Relaxed crystal structures

Sc2ZnB6 (P6/mmm), relaxed in r2SCAN:
{"group": "P6/mmm", "cell": {"a": 5.361, "c": 3.502}, "sites": [["Zn", "1a", 0, 0, 0], ["Sc", "2c", "1/3", "2/3", 0], ["B", "6k", 0.3349, 0, 0.5]]}

Sc2ZnB6 (P6/mmm), relaxed in PBEsol:
{"group": "P6/mmm", "cell": {"a": 5.333, "c": 3.462}, "sites": [["Zn", "1a", 0, 0, 0], ["Sc", "2c", "1/3", "2/3", 0], ["B", "6k", 0.335, 0, 0.5]]}

Sc3Zn2AlB12 (P6/mmm), relaxed in r2SCAN:
{"group": "P6/mmm", "cell": {"a": 5.362, "c": 6.791}, "sites": [["Sc", "1a", 0, 0, 0], ["Sc", "2c", "1/3", "2/3", 0], ["Al", "1b", 0, 0, 0.5], ["Zn", "2d", "1/3", "2/3", 0.5], ["B", "12n", 0.3302, 0, 0.2573]]}

Sc3Mg2AlB12 (P6/mmm), relaxed in r2SCAN:
{"group": "P6/mmm", "cell": {"a": 5.371, "c": 6.89}, "sites": [["Sc", "1a", 0, 0, 0], ["Sc", "2c", "1/3", "2/3", 0], ["Al", "1b", 0, 0, 0.5], ["Mg", "2d", "1/3", "2/3", 0.5], ["B", "12n", 0.3314, 0, 0.2537]]}

Sc2ZnB6 (R-3m), relaxed in r2SCAN:
{"group": "R-3m", "cell": {"a": 5.342, "c": 10.659}, "sites": [["Zn", "3a", 0, 0, 0], ["Sc", "6c", 0, 0, 0.3367], ["B", "18g", 0.3344, 0, 0.5]]}

Sc2MgB6 (R-3m), relaxed in r2SCAN:
{"group": "R-3m", "cell": {"a": 5.404, "c": 10.581}, "sites": [["Mg", "3a", 0, 0, 0], ["Sc", "6c", 0, 0, 0.3352], ["B", "18g", 0.3328, 0, 0.5]]}

Sc2MgB6 (P6/mmm), relaxed in r2SCAN:
{"group": "P6/mmm", "cell": {"a": 5.405, "c": 3.518}, "sites": [["Mg", "1a", 0, 0, 0], ["Sc", "2c", "1/3", "2/3", 0], ["B", "6k", 0.335, 0, 0.5]]}

MgSc2TiN4 (P4/mmm), relaxed in r2SCAN:
{"group": "P4/mmm", "cell": {"a": 3.105, "c": 8.821}, "sites": [["Ti", "1a", 0, 0, 0], ["Mg", "1b", 0, 0, 0.5], ["Sc", "2h", 0.5, 0.5, 0.2586], ["N", "1c", 0.5, 0.5, 0], ["N", "1d", 0.5, 0.5, 0.5], ["N", "2g", 0, 0, 0.2304]]}

MgSc2ZrN4 (P4/mmm), relaxed in r2SCAN:
{"group": "P4/mmm", "cell": {"a": 3.183, "c": 9.036}, "sites": [["Zr", "1a", 0, 0, 0], ["Mg", "1b", 0, 0, 0.5], ["Sc", "2h", 0.5, 0.5, 0.2696], ["N", "1c", 0.5, 0.5, 0], ["N", "1d", 0.5, 0.5, 0.5], ["N", "2g", 0, 0, 0.243]]}

ScCoB4 (Cmmm), relaxed in r2SCAN:
{"group": "Cmmm", "cell": {"a": 7.097, "b": 9.054, "c": 3.197}, "sites": [["Sc", "4i", 0, 0.2991, 0], ["Co", "4g", 0.1807, 0, 0], ["B", "4h", 0.377, 0, 0.5], ["B", "4j", 0, 0.0925, 0.5], ["B", "8q", 0.2237, 0.1576, 0.5]]}

Sc2ZnB6 (Pmma), relaxed in r2SCAN:
{"group": "Pmma", "cell": {"a": 6.029, "b": 3.459, "c": 8.321}, "sites": [["Sc", "2a", 0, 0, 0], ["Sc", "2e", 0.25, 0, 0.6358], ["Zn", "2e", 0.25, 0, 0.2868], ["B", "2f", 0.25, 0.5, 0.0935], ["B", "2f", 0.25, 0.5, 0.8752], ["B", "4j", 0.007, 0.5, 0.2167], ["B", "4j", 0.0906, 0.5, 0.4212]]}

Sc2ZnB6 (Pbam), relaxed in r2SCAN:
{"group": "Pbam", "cell": {"a": 8.92, "b": 11.226, "c": 3.452}, "sites": [["Sc", "4g", 0.8206, 0.086, 0], ["Sc", "4g", 0.4436, 0.1289, 0], ["Zn", "4g", 0.1397, 0.1783, 0], ["B", "4h", 0.0514, 0.0633, 0.5], ["B", "4h", 0.2534, 0.0779, 0.5], ["B", "4h", 0.2975, 0.2397, 0.5], ["B", "4h", 0.1318, 0.3203, 0.5], ["B", "4h", 0.478, 0.2885, 0.5], ["B", "4h", 0.1017, 0.4723, 0.5]]}

Sc2ZnB6 (Cmmm), relaxed in r2SCAN:
{"group": "Cmmm", "cell": {"a": 6.012, "b": 16.752, "c": 3.452}, "sites": [["Sc", "4g", 0.2547, 0, 0], ["Sc", "4i", 0, 0.318, 0], ["Zn", "4i", 0, 0.1443, 0], ["B", "4j", 0, 0.0505, 0.5], ["B", "4j", 0, 0.4378, 0.5], ["B", "8q", 0.2452, 0.1089, 0.5], ["B", "8q", 0.1609, 0.2105, 0.5]]}
